Relaxed structures: Zr5Si3 on ZnTe(001)

The contact is strained to fit the semiconductor's face, in one or more orientations, and the learned potential PET-MAD chose the terminations. DFT then relaxed each cell, with the semiconductor's middle held.

A periodic cell with two interfaces (Si18Te46Zn38Zr39), relaxed in r2SCAN:
141
Lattice="4.3237 8.6474 0 -8.6474 4.3237 0 -2.6383 5.0629 38.375" pbc="T T T"
Zn -2.162 2.162 0.764
Zn -6.486 6.486 0.764
Zn -2.162 6.486 0.764
Zn 2.162 6.486 0.764
Zn -2.162 10.809 0.764
Te -6.486 4.324 2.293
Te -2.162 4.324 2.293
Te -6.486 8.647 2.293
Te -2.162 8.647 2.293
Te 2.162 8.647 2.293
Zn -4.324 4.324 3.822
Zn 0 4.324 3.822
Zn -4.324 8.647 3.822
Zn 0 8.647 3.822
Zn -4.324 12.971 3.822
Te 0 2.162 5.35
Te -4.324 6.486 5.35
Te 0 6.486 5.35
Te -4.324 10.809 5.35
Te 0 10.809 5.35
Zn -2.168 10.901 6.834
Zn -2.183 2.283 6.908
Zn -6.48 6.357 6.883
Zn -2.151 6.495 6.894
Zn 2.147 6.46 6.875
Te -1.902 8.743 8.256
Te -6.198 4.281 8.469
Te -2.381 4.382 8.462
Te -6.524 8.607 8.497
Te 1.994 8.586 8.489
Zn -4.228 13.106 9.259
Zn -4.13 8.483 9.426
Zn -0.225 3.923 9.696
Zn 1.261 8.333 11.136
Te -8.908 6.125 11.269
Te -2.829 7.507 11.511
Te -0.62 5.143 12.349
Te -4.275 11.173 12.334
Te 0.152 10.859 12.378
Te -5.539 5.905 12.899
Zr -6.859 10.513 13.225
Zr -0.864 8.079 13.549
Zr 2.681 9.262 13.591
Zr -3.07 4.835 13.85
Zr -7.818 7.276 13.796
Zr -4.319 8.43 13.798
Zr -2.137 12.113 13.996
Si -1.537 2.84 15.188
Si -2.331 9.653 15.25
Zr 0.262 10.501 15.334
Zr -0.441 5.511 15.406
Si 1.177 7.796 15.377
Si -6.414 8.92 15.446
Zr -4.8 11.231 15.426
Si -2.839 6.883 15.714
Si -3.688 13.758 15.721
Zr -5.482 6.127 16.111
Zr -2.92 4.102 17.111
Zr -8.285 7.62 17.084
Zr -4.159 8.986 17.117
Zr -6.147 13.683 17.139
Zr -0.812 8.243 17.176
Zr -2 11.552 17.153
Zr -6.935 10.464 17.788
Si -0.85 5.561 18.268
Si -4.543 11.521 18.294
Si -6.001 7.644 18.642
Zr -3.323 6.87 18.685
Zr -3.352 14.056 18.664
Si -5.002 4.625 18.765
Si -2.224 9.393 19.226
Si 2.892 11.099 19.192
Zr 0.249 10.515 19.499
Zr -2.633 4.745 20.311
Zr -8.031 8.348 20.319
Zr -0.459 7.273 20.365
Zr -4.808 9.407 20.404
Zr -2.641 11.948 20.355
Zr -5.871 12.658 20.381
Zr -5.498 6.171 21.137
Si -3.047 7.283 21.525
Si -3.82 14.274 21.475
Si -0.281 12.096 21.833
Zr -1.924 9.82 22.025
Zr 2.408 11.269 21.986
Si 0.765 8.995 22.074
Si -0.748 5.211 22.342
Si -4.388 11.166 22.456
Zr -6.976 10.637 22.98
Zr -7.668 7.376 23.422
Zr -3.333 5.152 23.489
Zr -2.307 12.854 23.519
Zr -4.386 8.417 23.561
Zr -1.173 7.593 23.661
Zr -5.465 13.413 23.654
Zr 0.264 10.693 24.243
Te -2.406 10.213 25.007
Te -5.854 16.076 24.993
Te -6.503 8.948 25.462
Te -7.544 12.333 25.459
Te -2.98 6.806 25.831
Zn -0.882 13.375 25.835
Zn -3.536 13.904 25.759
Zr -4.878 11.277 25.928
Zn -0.67 7.234 27.567
Zn -4.652 7.306 27.875
Te -4.742 13.524 28.151
Te -9.092 9.175 28.379
Te -0.518 9.631 28.419
Te -0.53 13.519 28.529
Te -4.754 9.703 28.584
Zn -6.973 13.695 29.833
Zn -2.789 13.65 29.921
Zn -2.514 5.022 29.976
Zn -7.063 9.431 30.014
Zn -2.533 9.458 30.082
Te -6.971 7.2 31.458
Te -2.64 7.216 31.48
Te -6.959 11.601 31.49
Te -6.942 15.823 31.473
Te -2.642 11.595 31.572
Zn -4.8 7.225 33.025
Zn -9.124 11.549 33.025
Zn -4.8 11.549 33.025
Zn -0.476 11.549 33.025
Zn -4.8 15.872 33.025
Te -9.124 9.387 34.553
Te -4.8 9.387 34.553
Te -0.476 9.387 34.553
Te -4.8 13.71 34.553
Te -0.476 13.71 34.553
Zn -2.638 5.063 36.082
Zn -6.962 9.387 36.082
Zn -2.638 9.387 36.082
Zn -6.962 13.71 36.082
Zn -2.638 13.71 36.082
Te -6.962 7.225 37.611
Te -2.638 7.225 37.611
Te -6.962 11.549 37.611
Te -2.638 11.549 37.611
Te -6.962 15.872 37.611
